Relaxed point defects in Al2Se2Te (Cc)

Each is one defect in a periodic cell, named by the atoms that it adds and removes. Nearby atoms may have rearranged, and its site needn't be the most stable one. Unless it was free, the lattice is the bulk crystal's, which may come from another functional.

Al in place of one Se atom (Al21Se19Te10, charge +5), loosely relaxed in r2SCAN+rVV10:
50
Lattice="-8.1837 0 -6.4727 -6.0022 10.4973 -0.0553 9.823 3.4991 -6.3069" pbc="T T T"
Te -2.341 10.673 -12.449
Al 2.069 3.836 -10.84
Al -4.206 7.632 -10.419
Al -0.228 7.606 -10.393
Al -6.337 11.269 -10.27
Te 2.141 6.46 -10.16
Te -3.947 10.257 -9.838
Se -0.084 3.148 -9.738
Se -2.234 6.484 -9.586
Se -0.23 9.963 -9.565
Se -2.074 13.384 -9.504
Te -4.381 3.105 -9.193
Al -0.047 2.97 -7.258
Al -8.111 9.817 -7.255
Al -6.112 6.254 -7.16
Al 8.286 3.764 -7.106
Al -2.112 6.491 -7.119
Al 5.828 6.564 -7.135
Al 3.669 9.819 -7.115
Al -0.174 9.956 -7.099
Al 3.841 2.89 -7.034
Al -12.313 9.801 -6.752
Te -5.794 10.902 -6.816
Te -6.148 3.504 -6.554
Se -2.085 4.11 -6.472
Se -10.24 4.271 -6.542
Se 1.9 4.203 -6.424
Se -8.103 7.457 -6.426
Te 0.1 7.519 -6.389
Se 3.703 7.471 -6.382
Se -10.116 10.905 -6.368
Se 1.827 11.276 -6.361
Se -4.196 7.508 -6.34
Se -2.164 11.102 -6.231
Te 5.884 4.181 -6.01
Al 1.824 4.231 -3.975
Al -2.064 4.252 -4.027
Al -8.032 7.532 -3.997
Al -3.985 0.634 -3.892
Al -4.121 7.638 -3.858
Al -2.19 11.135 -3.734
Se -0.146 2.972 -3.379
Te -7.687 10.055 -3.405
Se -4.032 2.987 -3.258
Se -6.092 6.319 -3.24
Se -0.131 9.934 -3.224
Se 1.926 6.565 -3.115
Te -2.045 6.574 -2.894
Se -4.137 9.919 -2.85
Al -0.39 2.674 -0.916

Al in place of one Se atom (Al21Se19Te10, charge -1), relaxed in r2SCAN+rVV10:
50
Lattice="-8.1837 0 -6.4727 -6.0022 10.4973 -0.0553 9.823 3.4991 -6.3069" pbc="T T T"
Al 1.718 4.052 -10.469
Al -4.236 7.568 -10.456
Al -6.247 11.007 -10.437
Al -0.249 7.546 -10.28
Se -0.248 9.934 -9.702
Se -2.277 13.488 -9.659
Se -0.248 2.871 -9.633
Se -2.277 6.384 -9.589
Te -4.17 9.885 -9.485
Te 1.771 6.329 -9.353
Te -4.146 2.61 -9.216
Al -6.176 6.346 -7.255
Al -0.11 9.939 -7.274
Al -8.264 10.113 -7.308
Al -0.083 2.845 -7.179
Al 3.83 3.005 -7.178
Al -8.27 2.9 -7.127
Al -2.141 6.447 -7.143
Al 5.858 6.46 -7.075
Al 3.852 10.025 -7.099
Al -4.381 1 -6.806
Se -8.108 7.618 -6.571
Se -2.104 11.108 -6.536
Se -2.073 4.078 -6.429
Se -10.208 4.188 -6.422
Se -4.193 7.504 -6.441
Se 3.83 7.627 -6.416
Te -12.129 7.748 -6.389
Te -6.025 11.012 -6.353
Se 1.823 11.163 -6.418
Se 1.841 4.053 -6.252
Te -0.07 7.612 -6.259
Te -6.145 4.008 -6.233
Te 5.776 4.147 -6.022
Al -4.165 0.854 -4.246
Al -8.086 7.691 -4.154
Al -2.006 10.864 -4.102
Al -2.004 4.142 -3.974
Al -4.113 7.47 -3.984
Al 1.977 3.88 -3.786
Se -4.145 9.846 -3.518
Se -6.175 6.421 -3.254
Se 0.002 9.74 -3.335
Se -4.035 3.09 -3.171
Se 1.999 6.273 -3.232
Te -8.22 10.005 -3.167
Se -0.109 2.841 -3.129
Te -1.975 6.478 -3.031
Al -4.115 10.065 -1.041
Se -0.268 0.541 -0.107

Al in place of one Se atom (Al21Se19Te10, charge -3), loosely relaxed in r2SCAN+rVV10:
50
Lattice="-8.1837 0 -6.4727 -6.0022 10.4973 -0.0553 9.823 3.4991 -6.3069" pbc="T T T"
Al -4.233 7.565 -10.46
Al 1.713 4 -10.448
Al -6.324 10.971 -10.377
Al -0.238 7.506 -10.299
Se -0.208 9.871 -9.679
Se -0.309 2.851 -9.644
Se -2.275 6.384 -9.574
Se -2.369 13.359 -9.624
Te -4.211 9.871 -9.461
Te 1.785 6.313 -9.375
Al -0.103 9.956 -7.256
Al -0.15 2.754 -7.192
Al 3.809 3.012 -7.191
Al -6.169 6.342 -7.222
Al 5.899 6.46 -7.203
Al -11.706 10.116 -7.185
Al -8.203 2.795 -7.128
Al -2.117 6.462 -7.116
Al 3.897 10.037 -7.085
Al -8.673 10.259 -7.005
Al -4.324 1.683 -6.851
Se -8.243 0.457 -6.553
Se -2.091 4.098 -6.454
Se -8.085 7.576 -6.525
Se -2.104 11.12 -6.534
Se -10.14 4.109 -6.443
Se 1.761 4.052 -6.365
Se -4.171 7.509 -6.408
Te -12.042 7.647 -6.361
Se 3.893 7.634 -6.42
Se 1.843 11.125 -6.365
Te -6.053 3.953 -6.27
Te -6.161 10.952 -6.305
Te -0.055 7.637 -6.222
Te 5.798 4.18 -6.09
Al -10.146 10.801 -4.744
Al -8.023 7.636 -4.134
Al -2.055 10.958 -4.082
Al -2.096 4.06 -3.97
Al 1.882 3.979 -3.918
Al -4.057 7.536 -3.935
Se -4.012 2.874 -3.257
Se -4.062 9.862 -3.329
Se 1.974 6.338 -3.218
Se -6.093 6.39 -3.237
Se -0.118 9.872 -3.199
Se -0.111 2.851 -3.142
Te 3.997 2.866 -3.069
Te -1.958 6.408 -3.04
Te -8.318 9.867 -3.029

Al in place of one Se atom (Al21Se19Te10, charge +2, atomic moments summing to 0.6 μB), relaxed in r2SCAN+rVV10:
50
Lattice="-8.1837 0 -6.4727 -6.0022 10.4973 -0.0553 9.823 3.4991 -6.3069" pbc="T T T"
Al 1.914 3.736 -10.89
Al -4.253 7.613 -10.43
Al -0.295 7.574 -10.396
Al -6.279 11.014 -10.308
Te 1.897 6.249 -9.941
Se -0.147 2.911 -9.742
Se -2.284 6.428 -9.611
Se -0.232 9.952 -9.62
Se -2.142 13.331 -9.572
Te -4.245 3.016 -9.414
Te -4.178 9.918 -9.426
Al -0.065 2.94 -7.281
Al -6.146 6.351 -7.21
Al 5.851 6.582 -7.16
Al -0.116 9.881 -7.17
Al -8.154 9.967 -7.193
Al 3.895 2.88 -7.088
Al -2.163 6.492 -7.147
Al 8.531 4.035 -6.979
Al -12.293 9.829 -7.002
Al 3.832 9.905 -7.028
Se -2.117 4.098 -6.582
Se 1.926 4.145 -6.451
Se -10.328 4.433 -6.528
Te -6.241 3.826 -6.418
Te 0.084 7.466 -6.445
Se 3.754 7.525 -6.42
Se -8.107 7.591 -6.416
Se -4.205 7.555 -6.351
Se -10.207 11.048 -6.377
Se -2.108 11.053 -6.357
Te -12.016 7.425 -6.331
Te -6.062 11.113 -6.3
Se 1.836 11.114 -6.318
Te 5.966 4.209 -6.055
Al -2.053 4.204 -4.154
Al 1.889 4.132 -3.983
Al -7.997 7.523 -3.978
Al -4.052 0.619 -3.889
Al -4.089 7.589 -3.867
Al -2.126 11.115 -3.88
Se -0.138 3.005 -3.352
Se -4.034 2.99 -3.29
Se -6.071 6.319 -3.198
Se 1.914 6.461 -3.186
Se -0.15 9.877 -3.164
Te -7.817 10.005 -3.179
Te -1.938 6.508 -3.115
Se -4.128 9.954 -3.063
Al -0.367 2.969 -0.898

Al in place of one Se atom (Al21Se19Te10, charge -2, atomic moments summing to 0.3 μB), loosely relaxed in r2SCAN+rVV10:
50
Lattice="-8.1837 0 -6.4727 -6.0022 10.4973 -0.0553 9.823 3.4991 -6.3069" pbc="T T T"
Al 1.731 4.036 -10.459
Al -4.234 7.57 -10.451
Al -6.295 10.989 -10.403
Al -0.236 7.537 -10.283
Se -0.27 2.868 -9.656
Se -0.232 9.918 -9.693
Se -2.27 6.392 -9.579
Se -2.298 13.43 -9.645
Te -4.185 9.893 -9.488
Te -4.177 2.737 -9.403
Te 1.795 6.335 -9.374
Al -12.174 10.116 -7.451
Al -0.118 9.94 -7.265
Al -0.131 2.813 -7.207
Al 3.805 3.012 -7.185
Al -6.191 6.304 -7.225
Al -8.451 10.194 -7.16
Al -8.216 2.874 -7.137
Al -2.136 6.453 -7.126
Al 5.894 6.459 -7.115
Al 3.873 10.046 -7.091
Al -4.42 1.265 -6.773
Se -8.103 7.622 -6.547
Se -2.113 11.113 -6.544
Se -2.094 4.087 -6.448
Se -10.161 4.164 -6.426
Se -4.198 7.493 -6.429
Se 3.881 7.648 -6.415
Te -12.093 7.752 -6.392
Se 1.82 11.136 -6.389
Te -6.033 3.916 -6.277
Se 1.785 4.071 -6.348
Te -6.092 11 -6.334
Te -0.068 7.621 -6.231
Te 5.766 4.162 -6.04
Al -4.113 0.659 -4.328
Al -8.057 7.67 -4.148
Al -2.033 10.919 -4.102
Al -2.034 4.097 -3.985
Al -4.1 7.485 -3.973
Al 1.956 3.941 -3.895
Se -4.132 9.854 -3.479
Se -0.068 9.8 -3.26
Se -4.008 2.971 -3.197
Se 1.993 6.306 -3.223
Se -6.147 6.394 -3.246
Se -0.093 2.861 -3.146
Te -8.211 9.936 -3.06
Te -1.979 6.438 -3.037
Se -0.233 0.524 -0.097

Al in place of one Te atom (Al21Se20Te9, charge +1), relaxed in r2SCAN+rVV10:
50
Lattice="-8.1837 0 -6.4727 -6.0022 10.4973 -0.0553 9.823 3.4991 -6.3069" pbc="T T T"
Al -6.323 11.389 -10.67
Al 1.819 4.231 -10.47
Al -0.292 7.517 -10.303
Al -4.348 7.676 -10.325
Se -0.273 3.223 -9.86
Se -2.372 6.483 -9.564
Se -0.366 9.898 -9.589
Se -2.334 13.409 -9.605
Te -4.165 3.044 -9.543
Te 1.819 6.507 -9.355
Te -4.412 10.144 -9.337
Al -6.506 10.775 -7.676
Al -0.167 2.828 -7.397
Al -8.145 2.944 -7.251
Al -12.043 9.892 -7.312
Al -6.136 6.279 -7.185
Al -0.201 9.892 -7.158
Al 3.779 2.991 -7.077
Al 5.859 6.421 -7.135
Al -2.169 6.463 -7.101
Al 3.862 9.945 -7.108
Se -8.076 0.574 -6.601
Se 1.822 11.172 -6.595
Se -10.172 4.054 -6.451
Se -2.135 4.068 -6.501
Se -2.197 11.106 -6.457
Te 6.003 4.006 -6.39
Se 1.738 4.083 -6.397
Se -8.257 7.187 -6.375
Se -4.23 7.606 -6.41
Se -10.061 11.007 -6.421
Te -6.004 3.925 -6.304
Se 3.859 7.611 -6.303
Te -12.132 7.576 -6.244
Te -0.126 7.609 -6.103
Al -8.012 9.589 -6.119
Al -2.059 4.113 -4.066
Al -8.089 7.318 -3.981
Al -4.047 7.559 -3.957
Al -1.983 11.19 -4.023
Al -4.165 0.583 -3.916
Al 1.88 4.07 -3.942
Te -7.869 9.899 -3.45
Se -4.076 2.948 -3.279
Se -3.977 9.933 -3.289
Se -0.123 2.869 -3.25
Se -6.029 6.306 -3.231
Se 1.855 6.46 -3.16
Se 0.064 10.174 -3.222
Te -2.036 6.39 -2.97

Al in place of one Te atom (Al21Se20Te9, charge -1), relaxed in r2SCAN+rVV10:
50
Lattice="-8.1837 0 -6.4727 -6.0022 10.4973 -0.0553 9.823 3.4991 -6.3069" pbc="T T T"
Al 1.713 4.078 -10.419
Al -4.287 7.662 -10.357
Al -6.434 11.112 -10.403
Al -0.28 7.564 -10.314
Se -0.269 9.965 -9.661
Se -0.251 2.922 -9.592
Se -2.326 6.456 -9.598
Se -2.284 13.438 -9.606
Te 1.79 6.413 -9.418
Te -4.397 10.009 -9.295
Al -12.127 9.94 -7.321
Al -8.163 2.977 -7.204
Al -6.213 6.39 -7.247
Al -0.169 9.906 -7.219
Al 3.812 3.042 -7.079
Al -2.2 6.346 -7.097
Al 5.863 6.434 -7.148
Al -7.994 9.997 -7.138
Al 3.801 10.011 -7.106
Al -0.072 2.455 -7.046
Se -8.172 0.591 -6.564
Se -8.281 7.431 -6.584
Se -2.077 3.955 -6.482
Se -10.188 4.125 -6.47
Se -10.193 11.114 -6.515
Se -2.149 11.131 -6.522
Se 1.787 4.135 -6.383
Se -4.224 7.613 -6.438
Al -5.594 10.476 -6.431
Se 1.776 11.142 -6.403
Te -6.047 4.048 -6.302
Te 6.001 4.06 -6.282
Te -12.156 7.615 -6.286
Se 3.87 7.649 -6.348
Te -0.122 7.58 -6.242
Al -8.09 7.609 -4.19
Al -2.088 4.119 -4.086
Al -2.095 11.108 -4.077
Al -4.114 0.598 -4.025
Al 1.931 4.066 -3.964
Al -4.141 7.58 -3.991
Te -7.842 10.073 -3.494
Se -4.095 2.965 -3.286
Se -6.157 6.425 -3.253
Se -4.109 9.95 -3.298
Se -0.115 2.959 -3.201
Se 1.905 6.441 -3.233
Se -0.207 9.893 -3.243
Te -2.084 6.433 -3.062
Te 3.992 2.935 -3.03

Al in place of one Te atom (Al21Se20Te9, charge -3), relaxed in r2SCAN+rVV10:
50
Lattice="-8.1837 0 -6.4727 -6.0022 10.4973 -0.0553 9.823 3.4991 -6.3069" pbc="T T T"
Al -4.249 7.653 -10.521
Al 1.711 4.082 -10.437
Al -6.381 11.11 -10.419
Al -0.39 7.527 -10.316
Se -0.253 2.95 -9.686
Se -0.313 9.914 -9.672
Se -2.395 6.46 -9.646
Se -2.302 13.443 -9.578
Te 1.763 6.439 -9.495
Te -4.313 9.974 -9.489
Te -4.172 2.93 -9.449
Al -6.156 6.616 -7.264
Al -12.05 9.905 -7.315
Al 5.899 6.441 -7.16
Al -0.213 9.807 -7.217
Al 0.24 2.293 -7.117
Al -8.06 3.081 -7.108
Al 3.877 3.057 -7.055
Al -7.947 10.033 -7.136
Al 3.768 9.979 -7.149
Al -2.644 6.134 -6.887
Se -8.048 0.659 -6.56
Se -8.349 7.497 -6.634
Se -10.165 4.152 -6.489
Se 3.836 7.593 -6.51
Se -10.145 11.085 -6.46
Se -2.13 11.161 -6.517
Se -1.818 3.504 -6.406
Se 1.874 4.166 -6.368
Te -0.29 7.475 -6.351
Se -4.64 8.32 -6.397
Se 1.741 11.068 -6.416
Te -5.935 4.259 -6.313
Te -12.184 7.578 -6.312
Te 6.029 4.107 -6.202
Al -5.87 10.68 -5.827
Al -8.154 7.546 -4.217
Al -1.991 3.971 -4.121
Al -4.224 7.617 -4.123
Al -2.088 11.12 -4.075
Al -4.097 0.539 -3.981
Al 1.969 4.097 -3.935
Se -4.04 2.898 -3.285
Se -6.188 6.415 -3.282
Se 1.912 6.489 -3.264
Se -4.104 9.975 -3.278
Te -2.206 6.365 -3.184
Se -0.184 9.918 -3.227
Se -0.023 2.956 -3.088
Te -8.052 9.842 -3.121

Al in place of one Te atom (Al21Se20Te9, charge -2, atomic moments summing to 0.3 μB), loosely relaxed in r2SCAN+rVV10:
50
Lattice="-8.1837 0 -6.4727 -6.0022 10.4973 -0.0553 9.823 3.4991 -6.3069" pbc="T T T"
Al -4.233 7.632 -10.481
Al 1.723 4.078 -10.4
Al -6.358 11.084 -10.429
Al -0.359 7.532 -10.315
Se -2.36 6.434 -9.654
Se -0.316 9.935 -9.664
Se -0.22 2.897 -9.603
Se -2.275 13.43 -9.578
Te -4.137 2.951 -9.455
Te 1.774 6.43 -9.457
Te -4.293 9.969 -9.466
Al -12.135 9.926 -7.3
Al 5.902 6.431 -7.154
Al -6.118 6.578 -7.233
Al -0.214 9.812 -7.212
Al -8.11 9.891 -7.187
Al 3.899 3.036 -7.051
Al -8.084 3.066 -7.12
Al 3.764 9.975 -7.135
Al 0.208 2.429 -7.022
Al -2.639 6.207 -6.936
Se -8.355 7.401 -6.623
Se -8.122 0.649 -6.54
Se -10.169 4.151 -6.487
Se 3.849 7.594 -6.466
Se -10.197 11.089 -6.499
Se -2.142 11.146 -6.498
Se -1.862 3.618 -6.428
Se -4.648 8.336 -6.352
Se 1.739 11.095 -6.429
Te 6.076 4.07 -6.256
Te -5.956 4.213 -6.296
Se 1.903 4.17 -6.348
Te -0.29 7.478 -6.341
Te -12.185 7.594 -6.323
Al -5.969 10.63 -6.056
Al -8.146 7.539 -4.206
Al -2.005 4.01 -4.113
Al -4.228 7.623 -4.075
Al -2.065 11.135 -4.054
Al -4.097 0.566 -4.004
Al 1.979 4.096 -3.901
Te -7.911 9.944 -3.351
Se -4.046 2.917 -3.286
Se -6.19 6.405 -3.269
Te -2.194 6.388 -3.172
Se 1.931 6.481 -3.234
Se -0.169 9.887 -3.24
Se -4.063 9.975 -3.25
Se -0.033 2.959 -3.106
